Relaxed structures from a DFT study of COOH adsorbed on Al/Co-terminated CoAl(110)

They can include metastable forms and reference structures, such as a clean host or a free molecule. Learned potentials proposed many of the starting structures, and made any amorphous part.

A slab (Al32CCo32HO2), relaxed in rev-vdW-DF2 with the first 32 atoms held:
68
Lattice="9.8332 0 0 -3.2777 9.2708 0 0 0 22.5" pbc="T T F"
Al 0 0 6
Co 2.458 0 6
Al 4.917 0 6
Co 7.375 0 6
Co -0.819 2.318 6
Al 1.639 2.318 6
Co 4.097 2.318 6
Al 6.555 2.318 6
Al -1.639 4.635 6
Co 0.819 4.635 6
Al 3.278 4.635 6
Co 5.736 4.635 6
Co -2.458 6.953 6
Al 0 6.953 6
Co 2.458 6.953 6
Al 4.917 6.953 6
Co 0.819 1.159 8.007
Al 3.278 1.159 8.007
Co 5.736 1.159 8.007
Al 8.194 1.159 8.007
Al 0 3.477 8.007
Co 2.458 3.477 8.007
Al 4.917 3.477 8.007
Co 7.375 3.477 8.007
Co -0.819 5.794 8.007
Al 1.639 5.794 8.007
Co 4.097 5.794 8.007
Al 6.555 5.794 8.007
Al -1.639 8.112 8.007
Co 0.819 8.112 8.007
Al 3.278 8.112 8.007
Co 5.736 8.112 8.007
Co 2.468 0.001 10
Al 1.641 2.317 10
Co 4.115 2.319 10.021
Al 6.554 2.316 10.022
Co 9.004 2.328 10.017
Co 0.811 4.635 9.999
Al 3.266 4.64 10.016
Co 5.731 4.62 10.026
Al 8.189 4.629 10.048
Co -2.445 6.951 9.987
Al 0.003 6.95 10.01
Co 2.457 6.953 9.992
Al 4.924 6.954 9.99
Al -3.267 9.269 10.019
Al 1.635 9.259 10.015
Co 4.088 9.27 9.994
Co 0.873 1.175 11.939
Co 2.436 3.441 11.924
Co 4.129 5.834 11.912
Co 0.823 8.082 11.941
Co 5.749 8.071 11.925
Co 5.839 1.132 12.013
Co 7.384 3.375 12.006
Co -0.789 5.816 11.95
Al 8.289 1.079 12.095
Al 3.336 1.158 12.132
Al 1.674 5.771 12.133
Al 6.592 5.803 12.083
Al -1.634 8.127 12.139
Al 3.293 8.096 12.116
Al -0.005 3.479 12.153
Al 4.824 3.556 12.172
C 6.051 1.955 13.641
O 6.005 3.285 13.676
H 6.26 0.476 14.775
O 6.263 1.452 14.86

A slab (Al32CCo32HO2), relaxed in rev-vdW-DF2 with the first 32 atoms held:
68
Lattice="9.8332 0 0 -3.2777 9.2708 0 0 0 22.5" pbc="T T F"
Al 0 0 6
Co 2.458 0 6
Al 4.917 0 6
Co 7.375 0 6
Co -0.819 2.318 6
Al 1.639 2.318 6
Co 4.097 2.318 6
Al 6.555 2.318 6
Al -1.639 4.635 6
Co 0.819 4.635 6
Al 3.278 4.635 6
Co 5.736 4.635 6
Co -2.458 6.953 6
Al 0 6.953 6
Co 2.458 6.953 6
Al 4.917 6.953 6
Co 0.819 1.159 8.007
Al 3.278 1.159 8.007
Co 5.736 1.159 8.007
Al 8.194 1.159 8.007
Al 0 3.477 8.007
Co 2.458 3.477 8.007
Al 4.917 3.477 8.007
Co 7.375 3.477 8.007
Co -0.819 5.794 8.007
Al 1.639 5.794 8.007
Co 4.097 5.794 8.007
Al 6.555 5.794 8.007
Al -1.639 8.112 8.007
Co 0.819 8.112 8.007
Al 3.278 8.112 8.007
Co 5.736 8.112 8.007
Al 0.001 0 10.017
Co 7.359 0.01 9.997
Co -0.82 2.318 9.996
Al 1.638 2.314 9.999
Co 4.113 2.323 10.035
Al 6.55 2.317 10.04
Al -1.636 4.642 10.016
Co 0.816 4.636 9.991
Al 3.275 4.638 10.016
Co 5.732 4.622 10.029
Al 0.001 6.949 10.011
Co -2.454 6.955 9.994
Co 2.457 6.953 9.991
Al 4.923 6.956 9.999
Co -0.817 9.266 9.996
Al 1.634 9.265 10.025
Co 0.841 1.167 11.937
Co 2.44 3.452 11.907
Co 7.415 3.48 11.924
Co -0.803 5.803 11.944
Co 4.116 5.822 11.918
Co 0.811 8.078 11.94
Co 5.739 8.1 11.927
Al 3.294 1.144 12.098
Co 5.796 1.138 12.053
Al 8.235 1.136 12.116
Al 0.009 3.481 12.145
Al 1.659 5.774 12.134
Al 6.576 5.809 12.126
Al -1.645 8.114 12.146
Al 3.286 8.1 12.096
Al 4.863 3.543 12.278
C 5.605 1.767 13.806
O 5.258 2.986 14.041
H 6.047 0.156 14.675
O 5.829 1.075 14.932

A slab (Al32CCo32HO2), relaxed in rev-vdW-DF2 with the first 32 atoms held:
68
Lattice="9.8332 0 0 -3.2777 9.2708 0 0 0 22.5" pbc="T T F"
Al 0 0 6
Co 2.458 0 6
Al 4.917 0 6
Co 7.375 0 6
Co -0.819 2.318 6
Al 1.639 2.318 6
Co 4.097 2.318 6
Al 6.555 2.318 6
Al -1.639 4.635 6
Co 0.819 4.635 6
Al 3.278 4.635 6
Co 5.736 4.635 6
Co -2.458 6.953 6
Al 0 6.953 6
Co 2.458 6.953 6
Al 4.917 6.953 6
Co 0.819 1.159 8.007
Al 3.278 1.159 8.007
Co 5.736 1.159 8.007
Al 8.194 1.159 8.007
Al 0 3.477 8.007
Co 2.458 3.477 8.007
Al 4.917 3.477 8.007
Co 7.375 3.477 8.007
Co -0.819 5.794 8.007
Al 1.639 5.794 8.007
Co 4.097 5.794 8.007
Al 6.555 5.794 8.007
Al -1.639 8.112 8.007
Co 0.819 8.112 8.007
Al 3.278 8.112 8.007
Co 5.736 8.112 8.007
Al 4.918 0.004 10.028
Co 7.361 0.01 10.004
Al 9.83 0.002 10.003
Al 1.63 2.323 10.016
Co 4.11 2.309 10.005
Al 6.556 2.32 10.05
Co 9.006 2.323 9.997
Al -1.636 4.64 10.014
Co 0.819 4.64 9.998
Al 3.28 4.634 10.003
Co 5.742 4.631 9.997
Al 4.923 6.948 10.015
Co -2.455 6.955 9.999
Al -0.003 6.95 10.04
Co 2.443 6.956 9.996
Co -0.813 9.258 9.997
Co 0.782 1.145 11.929
Co 2.474 3.503 11.932
Co 4.094 5.758 11.928
Co 5.752 8.137 11.932
Co 7.398 3.512 11.952
Co -0.831 5.78 11.958
Co 5.698 1.11 12.051
Al 3.184 1.195 12.064
Al 8.178 1.172 12.131
Al 0.023 3.474 12.145
Al 4.932 3.469 12.13
Al 1.632 5.81 12.129
Al 6.543 5.816 12.145
Al 3.339 8.039 12.062
Al -1.624 8.112 12.132
Co 0.875 8.196 12.058
C 1.308 8.796 13.781
O 5.311 0.563 13.948
H 0.372 7.442 14.682
O 0.915 8.219 14.931
